Relaxed point defects in Ba4AlSi3 (Pmm2)

Each is one defect in a periodic cell, named by the atoms that it adds and removes. Nearby atoms may have rearranged, and its site needn't be the most stable one. Unless it was free, the lattice is the bulk crystal's, which may come from another functional.

One interstitial Be atom (Al8Ba32BeSi24, net moment 2 μB), relaxed in r2SCAN with the lattice free:
65
Lattice="-8.4696 -10.234 0 8.4695 0 -12.3123 16.939 -20.468 -24.6247" pbc="T T T"
Si 16.933 -28.156 -34.569
Si 21.171 -23.018 -34.576
Ba 16.946 -23.007 -30.975
Ba 21.167 -17.929 -30.975
Si 14.822 -25.585 -29.979
Si 19.057 -20.468 -29.955
Al 12.73 -25.62 -28.555
Al 16.951 -20.468 -28.489
Ba 10.587 -28.13 -27.395
Ba 14.836 -23.061 -27.37
Ba 14.836 -17.875 -27.37
Ba 10.587 -23.361 -27.225
Ba 12.627 -20.468 -24.715
Ba 8.451 -25.61 -24.569
Ba 12.723 -15.326 -24.569
Si 14.809 -17.915 -23.659
Si 14.835 -12.787 -23.659
Si 10.587 -23.044 -23.639
Si 10.587 -17.892 -23.639
Si 8.473 -23.018 -22.264
Si 8.473 -17.918 -22.264
Si 12.701 -17.918 -22.264
Si 12.711 -12.78 -22.257
Ba 6.352 -25.585 -21.306
Ba 6.364 -20.468 -21.317
Ba 10.587 -20.468 -21.32
Ba 10.587 -15.345 -21.293
Ba 8.476 -17.929 -18.663
Ba 8.453 -12.814 -18.614
Ba 12.722 -12.814 -18.614
Ba 12.722 -7.654 -18.614
Si 6.352 -15.351 -17.667
Si 10.587 -10.234 -17.696
Si 6.375 -20.468 -17.603
Si 10.587 -15.383 -17.64
Al 4.262 -20.468 -16.227
Al 8.444 -15.386 -16.242
Al 4.261 -15.316 -16.242
Al 8.443 -10.234 -16.227
Be 10.587 -10.234 -15.478
Ba 2.118 -12.806 -15.083
Ba 6.338 -12.827 -15.058
Ba 6.338 -7.641 -15.058
Ba 2.118 -17.575 -14.913
Ba 0.078 -20.468 -12.402
Ba -0.019 -15.326 -12.256
Ba -0.001 -10.234 -12.285
Ba 4.236 -10.234 -12.285
Ba 4.254 -5.142 -12.256
Si 2.118 -12.778 -11.332
Si 2.118 -7.69 -11.332
Si 6.366 -7.681 -11.346
Si 6.339 -2.553 -11.346
Si -0.006 -12.78 -9.945
Si 4.242 -7.688 -9.945
Ba -2.117 -15.351 -8.994
Ba -2.129 -10.234 -9.005
Ba 2.118 -10.234 -8.964
Ba 2.118 -5.123 -8.98
Ba 4.228 -2.539 -6.35
Ba -0.017 -7.654 -6.302
Si -2.14 -10.234 -5.291
Si 2.118 -5.084 -5.327
Al -4.246 -10.234 -3.865
Al -0.026 -5.082 -3.93
